Relaxed structures: BaSrScBiO6

In BaSrScBiO6, every Bi atom was replaced by Nb or Sb. Each began in the structure of BaSrScBiO6, and the atoms and the lattice relaxed within its symmetry.

BaSrScBiO6 (R3), relaxed in HSE06 (VASP):
{"group": "R3", "cell": {"a": 5.871, "c": 14.301}, "sites": [["Ba", "3a", 0, 0, 0.75], ["Bi", "3a", 0, 0, 0.9997], ["O", "9b", 0.0022, 0.5402, 0.7502], ["O", "9b", 0.1102, 0.3357, 0.5836], ["Sc", "3a", 0, 0, 0.4998], ["Sr", "3a", 0, 0, 0.249]]}

BaSrScBiO6 (R3), relaxed in LAK (VASP):
{"group": "R3", "cell": {"a": 5.943, "c": 14.451}, "sites": [["Ba", "3a", 0, 0, 0.7499], ["Bi", "3a", 0, 0, 0.9996], ["O", "9b", 0.0008, 0.5403, 0.7506], ["O", "9b", 0.1064, 0.3342, 0.5832], ["Sc", "3a", 0, 0, 0.4998], ["Sr", "3a", 0, 0, 0.2493]]}

BaSrScNbO6 (R3), relaxed in PBEsol (VASP):
{"group": "R3", "cell": {"a": 5.748, "c": 14.029}, "sites": [["Ba", "3a", 0, 0, 0.75], ["Nb", "3a", 0, 0, 0.9999], ["O", "9b", 0.009, 0.5324, 0.748], ["O", "9b", 0.1258, 0.3429, 0.5853], ["Sc", "3a", 0, 0, 0.5003], ["Sr", "3a", 0, 0, 0.25]]}

BaSrScNbO6 (R3), relaxed in LAK (VASP):
{"group": "R3", "cell": {"a": 5.845, "c": 14.277}, "sites": [["Ba", "3a", 0, 0, 0.75], ["Nb", "3a", 0, 0, 0], ["O", "9b", 0.0078, 0.53, 0.7481], ["O", "9b", 0.1265, 0.3416, 0.585], ["Sc", "3a", 0, 0, 0.5003], ["Sr", "3a", 0, 0, 0.2502]]}

BaSrScSbO6 (R3), relaxed in PBEsol (VASP):
{"group": "R3", "cell": {"a": 5.75, "c": 14.04}, "sites": [["Ba", "3a", 0, 0, 0.75], ["O", "9b", 0.0078, 0.529, 0.7485], ["O", "9b", 0.1311, 0.3415, 0.5851], ["Sb", "3a", 0, 0, 0.9998], ["Sc", "3a", 0, 0, 0.4999], ["Sr", "3a", 0, 0, 0.2496]]}

BaSrScSbO6 (R3), relaxed in r2SCAN (VASP):
{"group": "R3", "cell": {"a": 5.768, "c": 14.109}, "sites": [["Ba", "3a", 0, 0, 0.75], ["O", "9b", 0.0093, 0.5222, 0.7479], ["O", "9b", 0.1427, 0.3429, 0.5855], ["Sb", "3a", 0, 0, 0.9999], ["Sc", "3a", 0, 0, 0.5], ["Sr", "3a", 0, 0, 0.2498]]}

BaSrScSbO6 (R3), relaxed in LAK (VASP):
{"group": "R3", "cell": {"a": 5.803, "c": 14.198}, "sites": [["Ba", "3a", 0, 0, 0.75], ["O", "9b", 0.0101, 0.5203, 0.7476], ["O", "9b", 0.1459, 0.3436, 0.5858], ["Sb", "3a", 0, 0, 0.9999], ["Sc", "3a", 0, 0, 0.5], ["Sr", "3a", 0, 0, 0.25]]}

BaSrScSbO6 (R3), held on the lattice of BaSrScBiO6, relaxed in HSE06 (VASP):
{"group": "R3", "cell": {"a": 5.872, "c": 14.301}, "sites": [["Ba", "3a", 0, 0, 0.75], ["O", "9b", 0.0112, 0.5217, 0.7478], ["O", "9b", 0.1472, 0.3444, 0.586], ["Sb", "3a", 0, 0, 0], ["Sc", "3a", 0, 0, 0.4998], ["Sr", "3a", 0, 0, 0.2489]]}

BaSrScSbO6 (R3), held on the lattice of BaSrScBiO6, relaxed in PBEsol (VASP):
{"group": "R3", "cell": {"a": 5.873, "c": 14.254}, "sites": [["Ba", "3a", 0, 0, 0.75], ["O", "9b", 0.0097, 0.5282, 0.7486], ["O", "9b", 0.1356, 0.3429, 0.5854], ["Sb", "3a", 0, 0, 0.9999], ["Sc", "3a", 0, 0, 0.4997], ["Sr", "3a", 0, 0, 0.2485]]}

BaSrScSbO6 (R3), held on the lattice of BaSrScBiO6, relaxed in r2SCAN (VASP):
{"group": "R3", "cell": {"a": 5.897, "c": 14.341}, "sites": [["Ba", "3a", 0, 0, 0.75], ["O", "9b", 0.0112, 0.5196, 0.7478], ["O", "9b", 0.1499, 0.3443, 0.5859], ["Sb", "3a", 0, 0, 0], ["Sc", "3a", 0, 0, 0.4998], ["Sr", "3a", 0, 0, 0.249]]}

BaSrScSbO6 (R3), held on the lattice of BaSrScBiO6, relaxed in LAK (VASP):
{"group": "R3", "cell": {"a": 5.943, "c": 14.451}, "sites": [["Ba", "3a", 0, 0, 0.7499], ["O", "9b", 0.0123, 0.519, 0.7477], ["O", "9b", 0.1515, 0.3453, 0.5862], ["Sb", "3a", 0, 0, 0], ["Sc", "3a", 0, 0, 0.4998], ["Sr", "3a", 0, 0, 0.2488]]}
